Y4Te3Se3S (C2)

Y4Te3Se3S was modelled from Y4Te3S4 (C2/m; itself a constructed crystal) by replacing 75% of the S by Se in an ordered pattern.

Structure relaxed by r2SCAN in our DFT code. Also run on that structure: the hybrid HSE06 (VASP). Relaxed separately: PBEsol (our DFT code).

Computing times, on virtual CPUs of a shared AMD EPYC server
Method | k-points | One run
r2SCAN (our DFT code) | 4×4×4 | 1.8 min on 1 CPU
PBEsol (our DFT code) | 4×4×4 | 67 s on 1 CPU
TM (VASP) | 4×4×4 | not given
HSE06 (VASP) | 2×2×2 | not given
DD-RSH-CAM (VASP) | 2×2×2 | not given
One run is the wall time to compute the 11-atom cell from scratch, at fixed geometry with those k-points, plus any analysis of its bands, orbitals and charges, which differs between methods. One run of DD-RSH-CAM (VASP) leaves out the run for its permittivity.

Spin-orbit coupling is left out of the properties listed below, though the crystal holds Te. The formation energy's elemental references include the S8 molecule.

The crystal is monoclinic, C2 (No. 5), with a = 6.957 Å, b = 14.000 Å, c = 6.918 Å, β = 105.0°. Its sites are Se 2a (0, 0.2878, 0), 2b (0, 0.2047, 1/2), 2b (0, 0.7937, 1/2); S 2a (0, 0.7175, 0); Y 4c (0.243, 0.3402, 0.747), 4c (0.266, 0.1577, 0.249); Te 2a (0, 0.0000, 0), 4c (0.123, 0.5003, 0.371). Y has 1 S at 2.75 to 2.79, 3 Se at 2.80 to 2.92 and 3 Te at 3.10 to 3.37 Å.

Property | Method and value
Band gap (eV) | r2SCAN gives 1.69, HSE06 gives 2.18, PBEsol gives 1.22
Formation energy (eV/atom) | r2SCAN gives −1.882, PBEsol gives −1.620
Volume per atom (Å³) | r2SCAN gives 29.58, PBEsol gives 28.23
Harmonic-mean electron mass (m_e) | r2SCAN gives 0.504, PBEsol gives 0.424
Harmonic-mean hole mass (m_e) | r2SCAN gives 0.64
Mean electronic permittivity | r2SCAN gives 7.52, PBEsol gives 9.26

In r2SCAN the gap is indirect; the valence edge is mainly Te p and Se p; the conduction edge is mainly Te p and Y d.

At 0 K, r2SCAN finds a vibration that is very soft or unstable.